Relaxed crystal structures

Mg2SeBr2 (R-3m), relaxed in HSE06+D3:
{"group": "R-3m", "cell": {"a": 3.794, "c": 27.663}, "sites": [["Mg", "6c", 0, 0, 0.39], ["Se", "3a", 0, 0, 0], ["Br", "6c", 0, 0, 0.2231]]}

BiSeBr (Pnma), relaxed in HSE06+D3:
{"group": "Pnma", "cell": {"a": 8.122, "b": 4.065, "c": 10.173}, "sites": [["Bi", "4c", 0.1375, 0.25, 0.1345], ["Se", "4c", 0.8192, 0.25, 0.0524], ["Br", "4c", 0.5181, 0.25, 0.8184]]}

BiCuSeBr2 (Pnma), relaxed in HSE06+D3:
{"group": "Pnma", "cell": {"a": 8.968, "b": 4.063, "c": 13.212}, "sites": [["Cu", "4c", 0.0247, 0.25, 0.2824], ["Bi", "4c", 0.2657, 0.25, 0.5493], ["Se", "4c", 0.2546, 0.25, 0.1899], ["Br", "4c", 0.0635, 0.75, 0.3995], ["Br", "4c", 0.435, 0.75, 0.3942]]}

AgBiSeBr2 (Cmcm), relaxed in HSE06+D3:
{"group": "Cmcm", "cell": {"a": 4.089, "b": 13.943, "c": 9.178}, "sites": [["Ag", "4a", 0, 0, 0], ["Bi", "4c", 0, 0.2873, 0.25], ["Se", "4c", 0, 0.9203, 0.25], ["Br", "8f", 0, 0.6539, 0.0632]]}

BiCuSeBr2 (Cmcm), no spin, relaxed in HSE06+D3:
{"group": "Cmcm", "cell": {"a": 4.076, "b": 13.035, "c": 8.976}, "sites": [["Cu", "4a", 0, 0, 0], ["Bi", "4c", 0, 0.2929, 0.25], ["Se", "4c", 0, 0.936, 0.25], ["Br", "8f", 0, 0.6452, 0.0623]]}

AgBiSeBr2 (Cmc21), relaxed in HSE06+D3:
{"group": "Cmc2_1", "cell": {"a": 4.088, "b": 13.949, "c": 9.176}, "sites": [["Ag", "4a", 0, 0.0033, 0.01], ["Bi", "4a", 0, 0.2874, 0.2518], ["Se", "4a", 0, 0.9204, 0.2574], ["Br", "4a", 0, 0.6541, 0.0718], ["Br", "4a", 0, 0.6538, 0.4452]]}

MoSeBr (F-43m), relaxed in HSE06+D3:
{"group": "F-43m", "cell": {"a": 9.973}, "sites": [["Mo", "16e", 0.5993, 0.5993, 0.5993], ["Se", "16e", 0.362, 0.362, 0.362], ["Br", "16e", 0.871, 0.871, 0.871]]}

CuSbSeBr2 (Pnma), relaxed in HSE06+D3:
{"group": "Pnma", "cell": {"a": 8.877, "b": 3.937, "c": 13.649}, "sites": [["Cu", "4c", 0.0356, 0.25, 0.2939], ["Sb", "4c", 0.2736, 0.25, 0.5625], ["Se", "4c", 0.2558, 0.25, 0.1934], ["Br", "4c", 0.0636, 0.75, 0.4027], ["Br", "4c", 0.4377, 0.75, 0.3936]]}

AgBiSeBr2 (C2/m), relaxed in HSE06+D3:
{"group": "C2/m", "cell": {"a": 14.728, "b": 4.087, "c": 11.266, "beta": 127.85}, "sites": [["Bi", "4i", 0.3756, 0, 0.1951], ["Ag", "4i", 0.3055, 0, 0.6633], ["Se", "4i", 0.2843, 0, 0.893], ["Br", "4i", 0.361, 0, 0.461], ["Br", "4i", 0.0232, 0, 0.1818]]}

AgBiSeBr2 (Pnma), relaxed in HSE06+D3:
{"group": "Pnma", "cell": {"a": 9.958, "b": 4.002, "c": 13.093}, "sites": [["Ag", "4c", 0.5173, 0.25, 0.2283], ["Bi", "4c", 0.6869, 0.75, 0.5037], ["Se", "4c", 0.4525, 0.75, 0.3852], ["Br", "4c", 0.5946, 0.75, 0.0971], ["Br", "4c", 0.7555, 0.25, 0.3379]]}
